Relaxed structures: P63/mmc TlInS2(0001) on P63/mmc WSe2(0001)

6 cells of TlInS2(0001) on 8 of WSe2(0001), with [01-10] along [11-20]; the film is strained by −0.8% and −0.8% in the plane and +0.7% along its normal. The learned potential PET-MAD placed the film on the substrate, for up to three pairs of terminations. DFT then relaxed up to 6 Å on each side of the interface, with the rest of the substrate held and the rest of the film rigid, and the same atoms of each slab alone.

The interface (18 In, 36 S, 64 Se, 18 Tl and 32 W atoms), relaxed in r2SCAN+rVV10:
168
Lattice="6.5986 0 0 0 11.4292 0 0 0 61.44" pbc="T T F"
Se 1.656 0.946 6.608
Se 4.955 0.946 6.608
Se 0.006 3.803 6.608
Se 3.306 3.803 6.608
Se 1.656 6.66 6.608
Se 4.955 6.66 6.608
Se 0.006 9.518 6.608
Se 3.306 9.518 6.608
W 0.004 1.898 8.271
W 3.303 1.898 8.271
W 1.653 4.755 8.271
W 4.953 4.755 8.271
W 0.004 7.613 8.271
W 3.303 7.613 8.271
W 1.653 10.47 8.271
W 4.953 10.47 8.271
Se 1.653 0.945 9.932
Se 4.953 0.945 9.932
Se 0.004 3.803 9.932
Se 3.303 3.803 9.932
Se 1.653 6.66 9.932
Se 4.953 6.66 9.932
Se 0.004 9.517 9.932
Se 3.303 9.517 9.932
Se 0 1.905 13.248
Se 3.299 1.905 13.248
Se 1.65 4.762 13.248
Se 4.949 4.762 13.248
Se 0 7.619 13.248
Se 3.299 7.619 13.248
Se 1.65 10.477 13.248
Se 4.949 10.477 13.248
W 1.65 0.952 14.914
W 4.949 0.952 14.914
W 0 3.81 14.914
W 3.299 3.81 14.914
W 1.65 6.667 14.914
W 4.949 6.667 14.914
W 0 9.524 14.914
W 3.299 9.524 14.914
Se 0 1.905 16.58
Se 3.299 1.905 16.58
Se 1.65 4.762 16.58
Se 4.949 4.762 16.58
Se 0 7.619 16.58
Se 3.299 7.619 16.58
Se 1.65 10.477 16.58
Se 4.949 10.477 16.58
Se 1.65 0.952 19.789
Se 4.949 0.952 19.789
Se 0 3.81 19.789
Se 3.299 3.81 19.789
Se 1.65 6.667 19.789
Se 4.949 6.667 19.789
Se 0 9.524 19.789
Se 3.299 9.524 19.789
W 0 1.905 21.456
W 3.299 1.905 21.456
W 1.65 4.762 21.456
W 4.949 4.762 21.456
W 0 7.619 21.456
W 3.299 7.619 21.456
W 1.65 10.477 21.456
W 4.949 10.477 21.456
Se 1.65 0.952 23.122
Se 4.949 0.952 23.122
Se 0 3.81 23.122
Se 3.299 3.81 23.122
Se 1.65 6.667 23.122
Se 4.949 6.667 23.122
Se 0 9.524 23.122
Se 3.299 9.524 23.122
Se 3.275 1.895 26.397
Se 6.577 1.897 26.399
Se 1.623 4.764 26.402
Se 4.921 4.761 26.404
Se 3.275 7.614 26.419
Se 6.572 7.614 26.42
Se 1.623 10.459 26.414
Se 4.922 10.466 26.416
W 1.63 0.941 28.067
W 4.924 0.953 28.069
W 3.266 3.799 28.063
W 6.576 3.805 28.064
W 1.626 6.66 28.083
W 4.922 6.66 28.085
W 3.271 9.516 28.086
W 6.572 9.518 28.088
Se 3.272 1.9 29.737
Se 6.585 1.901 29.721
Se 1.623 4.75 29.742
Se 4.916 4.739 29.723
Se 4.919 10.486 29.74
Se 3.275 7.61 29.758
Se 6.575 7.608 29.752
Se 1.622 10.475 29.754
Tl 5.419 1.71 33.096
Tl 5.545 5.577 33.119
Tl 5.534 9.307 33.106
S 1.044 1.72 35.014
S 4.365 3.64 34.994
S 4.362 7.438 35.026
S 1.06 9.334 35.049
S 4.36 11.228 35.001
S 1.065 5.537 35.053
In 3.233 1.721 36.471
In 6.573 3.62 36.455
In 3.245 5.53 36.503
In 6.573 7.437 36.483
In 3.242 9.34 36.504
In 6.572 11.248 36.456
S 5.432 1.721 37.914
S 2.168 3.618 37.933
S 5.441 5.524 37.936
S 5.441 9.346 37.94
S 2.166 11.252 37.934
S 2.17 7.436 37.954
Tl 1.053 1.721 40.213
Tl 4.352 3.625 40.213
Tl 1.053 5.53 40.213
Tl 4.352 7.435 40.213
Tl 1.053 9.34 40.213
Tl 4.352 11.245 40.213
S 5.452 1.721 42.501
S 2.152 3.625 42.501
S 5.452 5.53 42.501
S 2.152 7.435 42.501
S 5.452 9.34 42.501
S 2.152 11.245 42.501
In 3.252 1.721 43.954
In 6.551 3.625 43.954
In 3.252 5.53 43.954
In 6.551 7.435 43.954
In 3.252 9.34 43.954
In 6.551 11.245 43.954
S 1.053 1.721 45.407
S 4.352 3.625 45.407
S 1.053 5.53 45.407
S 4.352 7.435 45.407
S 1.053 9.34 45.407
S 4.352 11.245 45.407
Tl 5.452 1.721 47.695
Tl 2.152 3.625 47.695
Tl 5.452 5.53 47.695
Tl 2.152 7.435 47.695
Tl 5.452 9.34 47.695
Tl 2.152 11.245 47.695
S 1.031 1.719 49.975
S 4.37 3.623 49.985
S 1.031 5.529 49.975
S 4.37 7.433 49.985
S 1.031 9.338 49.975
S 4.37 11.243 49.985
In 3.228 1.717 51.437
In 6.569 3.623 51.426
In 3.228 5.527 51.437
In 6.569 7.433 51.426
In 3.228 9.336 51.437
In 6.569 11.243 51.426
S 5.43 1.716 52.901
S 2.158 3.621 52.865
S 5.43 5.526 52.901
S 2.158 7.431 52.865
S 5.43 9.336 52.901
S 2.158 11.241 52.865
Tl 4.319 3.621 54.837
Tl 4.319 7.431 54.837
Tl 4.319 11.241 54.837

The strained slab of P63/mmc TlInS2(0001) alone (18 In, 36 S and 18 Tl atoms), relaxed in r2SCAN+rVV10:
72
Lattice="6.5986 0 0 0 11.4292 0 0 0 35.84" pbc="T T F"
Tl 5.508 1.717 7.067
Tl 5.508 5.527 7.066
Tl 5.507 9.336 7.066
S 1.051 1.718 9.002
S 4.369 3.623 8.962
S 1.049 5.528 9.002
S 4.369 7.432 8.962
S 1.049 9.338 9.002
S 4.369 11.241 8.962
In 6.573 3.623 10.432
In 6.573 7.433 10.432
In 6.573 11.243 10.432
In 3.24 1.718 10.451
In 3.238 5.528 10.452
In 3.238 9.337 10.451
S 5.436 1.718 11.89
S 2.172 3.623 11.896
S 5.436 5.528 11.889
S 2.172 7.433 11.897
S 5.436 9.338 11.889
S 2.172 11.243 11.896
Tl 1.057 1.719 14.18
Tl 4.356 3.624 14.18
Tl 1.057 5.529 14.18
Tl 4.356 7.433 14.18
Tl 1.057 9.338 14.18
Tl 4.356 11.243 14.18
S 5.456 1.719 16.467
S 2.157 3.624 16.467
S 5.456 5.529 16.467
S 2.157 7.433 16.467
S 5.456 9.338 16.467
S 2.157 11.243 16.467
In 3.257 1.719 17.921
In 6.556 3.624 17.921
In 3.257 5.529 17.921
In 6.556 7.433 17.921
In 3.257 9.338 17.921
In 6.556 11.243 17.921
S 1.057 1.719 19.374
S 4.356 3.624 19.374
S 1.057 5.529 19.374
S 4.356 7.433 19.374
S 1.057 9.338 19.374
S 4.356 11.243 19.374
Tl 5.456 1.719 21.662
Tl 2.157 3.624 21.662
Tl 5.456 5.529 21.662
Tl 2.157 7.433 21.662
Tl 5.456 9.338 21.662
Tl 2.157 11.243 21.662
S 1.036 1.717 23.942
S 1.036 5.527 23.942
S 1.036 9.336 23.942
S 4.374 3.621 23.952
S 4.374 7.431 23.952
S 4.374 11.241 23.952
In 3.232 1.715 25.404
In 6.574 3.622 25.393
In 3.232 5.525 25.404
In 6.574 7.431 25.393
In 3.232 9.335 25.404
In 6.574 11.241 25.393
S 2.162 3.619 26.832
S 2.162 7.429 26.832
S 2.162 11.239 26.832
S 5.435 1.714 26.867
S 5.435 5.524 26.867
S 5.435 9.334 26.867
Tl 4.323 3.619 28.804
Tl 4.323 7.429 28.804
Tl 4.323 11.239 28.804
